Relaxed structures from a DFT study of cyclo[CH2CH2CH2CH2CH2] adsorbed on Si-terminated hexagonal MoSi2(10-11)

They can include metastable forms and reference structures, such as a clean host or a free molecule. Learned potentials proposed many of the starting structures, and made any amorphous part.

A slab (C5H10Mo18Si42), relaxed in rev-vdW-DF2 with the first 27 atoms held:
75
Lattice="10.3614 0 0 -1.1248 10.3002 0 0 0 25" pbc="T T F"
Si 4.466 0.665 6
Si 9.451 2.389 6.018
Si 7.545 4.098 6
Si 2.169 5.822 6.018
Si 0.262 7.532 6
Si 5.248 9.255 6.018
Si 1.502 1.751 6.596
Si 4.58 5.184 6.596
Si 7.659 8.617 6.596
Si 7.383 1.099 7.139
Mo 5.476 2.832 7.148
Si 0.1 4.532 7.139
Mo 8.555 6.265 7.148
Si 3.179 7.965 7.139
Mo 1.273 9.699 7.148
Mo 9.818 0.487 7.717
Mo 2.536 3.92 7.717
Mo 5.614 7.354 7.717
Si 3.408 1.566 8.296
Mo 8.417 3.292 8.287
Si 6.487 4.999 8.296
Mo 1.134 6.726 8.287
Si -0.796 8.433 8.296
Mo 4.213 10.159 8.287
Si 0.491 2.657 8.839
Si 3.57 6.09 8.839
Si 6.649 9.524 8.839
Si 1.391 0.373 9.373
Si 6.364 2.105 9.431
Si 4.47 3.806 9.374
Si 9.443 5.538 9.431
Si 7.55 7.239 9.374
Si 2.161 8.972 9.429
Si 8.768 1.481 10.085
Si 1.486 4.914 10.085
Si 4.566 8.346 10.081
Mo 2.342 2.559 10.479
Mo 5.423 5.991 10.476
Mo 8.499 9.425 10.478
Si 4.274 0.843 10.588
Si 7.354 4.274 10.592
Si 0.07 7.707 10.591
Mo 6.702 0.191 11.178
Mo 9.782 3.625 11.181
Mo 2.501 7.058 11.177
Mo 5.259 3.054 11.616
Mo 8.338 6.488 11.617
Mo 1.055 9.922 11.611
Si 0.318 1.28 11.833
Si 3.396 4.714 11.834
Si 6.476 8.149 11.833
Si 7.659 2.404 12.233
Si 0.377 5.839 12.232
Si 3.455 9.274 12.225
Si 8.774 0.02 12.829
Si 3.224 1.734 12.827
Si 1.494 3.455 12.831
Si 6.304 5.173 12.827
Si 4.572 6.885 12.818
Si 9.384 8.608 12.825
H 1.582 7.666 14.529
H 3.552 9.484 14.819
H 3.127 6.153 15.507
H 1.217 9.89 15.46
C 1.584 7.718 15.633
H 4.85 7.767 15.875
C 3.318 9.352 15.896
H 0.625 7.303 15.976
C 1.805 9.176 16.058
C 2.806 6.955 16.191
C 3.917 8.024 16.4
H 3.722 10.235 16.413
H 2.556 6.469 17.146
H 1.522 9.315 17.116
H 4.168 8.109 17.468

A slab (C5H10Mo18Si42), relaxed in rev-vdW-DF2 with the first 27 atoms held:
75
Lattice="10.3614 0 0 -1.1248 10.3002 0 0 0 25" pbc="T T F"
Si 4.466 0.665 6
Si 9.451 2.389 6.018
Si 7.545 4.098 6
Si 2.169 5.822 6.018
Si 0.262 7.532 6
Si 5.248 9.255 6.018
Si 1.502 1.751 6.596
Si 4.58 5.184 6.596
Si 7.659 8.617 6.596
Si 7.383 1.099 7.139
Mo 5.476 2.832 7.148
Si 0.1 4.532 7.139
Mo 8.555 6.265 7.148
Si 3.179 7.965 7.139
Mo 1.273 9.699 7.148
Mo 9.818 0.487 7.717
Mo 2.536 3.92 7.717
Mo 5.614 7.354 7.717
Si 3.408 1.566 8.296
Mo 8.417 3.292 8.287
Si 6.487 4.999 8.296
Mo 1.134 6.726 8.287
Si -0.796 8.433 8.296
Mo 4.213 10.159 8.287
Si 0.491 2.657 8.839
Si 3.57 6.09 8.839
Si 6.649 9.524 8.839
Si 1.391 0.373 9.373
Si 6.365 2.105 9.43
Si 4.47 3.806 9.373
Si 9.443 5.538 9.431
Si 7.549 7.24 9.374
Si 2.161 8.972 9.43
Si 8.768 1.481 10.085
Si 1.485 4.915 10.085
Si 4.566 8.345 10.081
Mo 2.342 2.559 10.477
Mo 5.422 5.99 10.477
Mo 8.501 9.425 10.479
Si 4.275 0.842 10.589
Si 7.354 4.273 10.591
Si 0.071 7.707 10.591
Mo 6.704 0.189 11.176
Mo 9.782 3.625 11.181
Mo 2.501 7.058 11.18
Mo 5.259 3.053 11.614
Mo 8.338 6.488 11.617
Mo 1.056 9.922 11.614
Si 0.318 1.281 11.832
Si 3.396 4.712 11.832
Si 6.474 8.148 11.835
Si 7.659 2.404 12.234
Si 0.377 5.842 12.234
Si 3.456 9.271 12.223
Si 8.774 0.021 12.83
Si 3.225 1.74 12.822
Si 1.493 3.453 12.829
Si 6.306 5.17 12.827
Si 4.572 6.882 12.825
Si 9.385 8.607 12.828
H 5.762 0.843 14.527
H 3.239 8.741 14.925
H 5.611 8.998 15.305
H 2.952 0.146 15.596
C 5.95 0.746 15.613
H 6.85 1.338 15.841
H 4.259 2.117 15.986
C 3.496 9.065 15.951
C 4.951 9.565 15.982
C 2.621 10.287 16.343
C 4.71 1.2 16.395
H 3.331 8.192 16.599
H 5.366 9.469 16.999
H 2.116 10.135 17.308
H 4.993 1.415 17.438

A slab (C5H10Mo18Si42), relaxed in rev-vdW-DF2 with the first 27 atoms held:
75
Lattice="10.3614 0 0 -1.1248 10.3002 0 0 0 25" pbc="T T F"
Si 4.466 0.665 6
Si 9.451 2.389 6.018
Si 7.545 4.098 6
Si 2.169 5.822 6.018
Si 0.262 7.532 6
Si 5.248 9.255 6.018
Si 1.502 1.751 6.596
Si 4.58 5.184 6.596
Si 7.659 8.617 6.596
Si 7.383 1.099 7.139
Mo 5.476 2.832 7.148
Si 0.1 4.532 7.139
Mo 8.555 6.265 7.148
Si 3.179 7.965 7.139
Mo 1.273 9.699 7.148
Mo 9.818 0.487 7.717
Mo 2.536 3.92 7.717
Mo 5.614 7.354 7.717
Si 3.408 1.566 8.296
Mo 8.417 3.292 8.287
Si 6.487 4.999 8.296
Mo 1.134 6.726 8.287
Si -0.796 8.433 8.296
Mo 4.213 10.159 8.287
Si 0.491 2.657 8.839
Si 3.57 6.09 8.839
Si 6.649 9.524 8.839
Si 1.391 0.373 9.374
Si 6.364 2.105 9.431
Si 4.47 3.806 9.374
Si 9.443 5.538 9.431
Si 7.549 7.24 9.373
Si 2.161 8.972 9.43
Si 8.768 1.482 10.085
Si 1.486 4.914 10.084
Si 4.565 8.348 10.084
Mo 2.343 2.559 10.478
Mo 5.423 5.991 10.476
Mo 8.499 9.426 10.477
Si 4.274 0.841 10.589
Si 7.353 4.274 10.591
Si 0.071 7.708 10.589
Mo 6.703 0.192 11.18
Mo 9.782 3.625 11.181
Mo 2.501 7.058 11.178
Mo 5.26 3.055 11.615
Mo 8.338 6.488 11.615
Mo 1.054 9.921 11.613
Si 0.317 1.28 11.835
Si 3.395 4.714 11.834
Si 6.476 8.149 11.833
Si 7.659 2.406 12.233
Si 0.377 5.838 12.228
Si 3.454 9.273 12.233
Si 8.776 0.021 12.83
Si 3.229 1.741 12.824
Si 1.493 3.453 12.831
Si 6.305 5.174 12.827
Si 4.572 6.887 12.821
Si 9.38 8.605 12.82
H 1.41 7.277 14.655
H 3.28 9.521 14.94
H 1.052 10.127 15.014
H 3.681 7.255 15.643
C 1.469 7.31 15.76
H -0.434 8.438 15.835
C 2.856 9.293 15.938
C 1.364 9.719 15.991
H 1.201 6.312 16.138
C 2.87 7.769 16.184
C 0.569 8.432 16.29
H 2.304 0.207 16.735
H 3.479 9.836 16.663
H 3.014 7.559 17.257
H 0.432 8.309 17.378

A slab (C5H10Mo18Si42), relaxed in rev-vdW-DF2 with the first 27 atoms held:
75
Lattice="10.3614 0 0 -1.1248 10.3002 0 0 0 25" pbc="T T F"
Si 4.466 0.665 6
Si 9.451 2.389 6.018
Si 7.545 4.098 6
Si 2.169 5.822 6.018
Si 0.262 7.532 6
Si 5.248 9.255 6.018
Si 1.502 1.751 6.596
Si 4.58 5.184 6.596
Si 7.659 8.617 6.596
Si 7.383 1.099 7.139
Mo 5.476 2.832 7.148
Si 0.1 4.532 7.139
Mo 8.555 6.265 7.148
Si 3.179 7.965 7.139
Mo 1.273 9.699 7.148
Mo 9.818 0.487 7.717
Mo 2.536 3.92 7.717
Mo 5.614 7.354 7.717
Si 3.408 1.566 8.296
Mo 8.417 3.292 8.287
Si 6.487 4.999 8.296
Mo 1.134 6.726 8.287
Si -0.796 8.433 8.296
Mo 4.213 10.159 8.287
Si 0.491 2.657 8.839
Si 3.57 6.09 8.839
Si 6.649 9.524 8.839
Si 1.392 0.373 9.373
Si 6.364 2.105 9.431
Si 4.47 3.806 9.373
Si 9.443 5.538 9.431
Si 7.549 7.24 9.374
Si 2.161 8.971 9.43
Si 8.769 1.481 10.085
Si 1.486 4.916 10.086
Si 4.566 8.346 10.082
Mo 2.341 2.559 10.477
Mo 5.421 5.99 10.478
Mo 8.501 9.425 10.476
Si 4.275 0.843 10.589
Si 7.353 4.274 10.59
Si 0.07 7.708 10.591
Mo 6.704 0.19 11.18
Mo 9.781 3.626 11.181
Mo 2.5 7.06 11.183
Mo 5.258 3.053 11.614
Mo 8.337 6.489 11.616
Mo 1.056 9.921 11.613
Si 0.32 1.283 11.832
Si 3.396 4.714 11.833
Si 6.472 8.146 11.833
Si 7.66 2.408 12.233
Si 0.376 5.842 12.235
Si 3.456 9.275 12.225
Si 8.78 0.023 12.822
Si 3.22 1.737 12.821
Si 1.494 3.456 12.83
Si 6.306 5.17 12.827
Si 4.572 6.883 12.826
Si 9.385 8.607 12.828
H 5.708 1.56 14.768
H 3.629 9.267 14.845
H 5.934 9.061 15.051
H 7.907 0.916 15.659
H 3.637 0.819 15.911
C 5.766 1.432 15.864
C 3.941 9.432 15.895
C 5.489 9.442 15.986
C 7.015 0.618 16.233
C 4.615 0.535 16.331
H 5.752 2.438 16.311
H 3.478 8.625 16.483
H 5.855 8.787 16.79
H 7.254 0.774 17.297
H 4.528 0.583 17.43

A slab (C5H10Mo18Si42), relaxed in rev-vdW-DF2 with the first 27 atoms held:
75
Lattice="10.3614 0 0 -1.1248 10.3002 0 0 0 25" pbc="T T F"
Si 4.466 0.665 6
Si 9.451 2.389 6.018
Si 7.545 4.098 6
Si 2.169 5.822 6.018
Si 0.262 7.532 6
Si 5.248 9.255 6.018
Si 1.502 1.751 6.596
Si 4.58 5.184 6.596
Si 7.659 8.617 6.596
Si 7.383 1.099 7.139
Mo 5.476 2.832 7.148
Si 0.1 4.532 7.139
Mo 8.555 6.265 7.148
Si 3.179 7.965 7.139
Mo 1.273 9.699 7.148
Mo 9.818 0.487 7.717
Mo 2.536 3.92 7.717
Mo 5.614 7.354 7.717
Si 3.408 1.566 8.296
Mo 8.417 3.292 8.287
Si 6.487 4.999 8.296
Mo 1.134 6.726 8.287
Si -0.796 8.433 8.296
Mo 4.213 10.159 8.287
Si 0.491 2.657 8.839
Si 3.57 6.09 8.839
Si 6.649 9.524 8.839
Si 1.392 0.373 9.374
Si 6.364 2.104 9.431
Si 4.471 3.806 9.374
Si 9.444 5.538 9.429
Si 7.549 7.24 9.373
Si 2.161 8.972 9.431
Si 8.769 1.481 10.084
Si 1.488 4.912 10.081
Si 4.565 8.348 10.085
Mo 2.345 2.557 10.476
Mo 5.42 5.991 10.479
Mo 8.5 9.425 10.479
Si 4.275 0.84 10.592
Si 7.353 4.274 10.591
Si 0.07 7.709 10.588
Mo 6.703 0.191 11.181
Mo 9.784 3.624 11.177
Mo 2.499 7.058 11.178
Mo 5.26 3.054 11.616
Mo 8.337 6.488 11.612
Mo 1.056 9.921 11.616
Si 0.317 1.28 11.833
Si 3.398 4.716 11.834
Si 6.475 8.147 11.833
Si 7.66 2.404 12.23
Si 0.376 5.84 12.224
Si 3.455 9.271 12.233
Si 8.776 0.02 12.832
Si 3.226 1.739 12.827
Si 1.496 3.45 12.816
Si 6.307 5.173 12.826
Si 4.571 6.887 12.83
Si 9.383 8.601 12.828
H 8.916 4.129 14.525
H 0.504 5.973 14.814
H 8.524 6.352 15.448
H 0.113 2.633 15.514
C 8.915 4.185 15.628
H 1.817 4.27 15.873
C 0.268 5.838 15.891
H 7.959 3.76 15.971
C 9.118 5.646 16.049
C -0.218 3.437 16.192
C 0.881 4.518 16.397
H 0.661 6.727 16.407
H 8.831 5.784 17.107
H 9.897 2.955 17.151
H 1.133 4.609 17.465
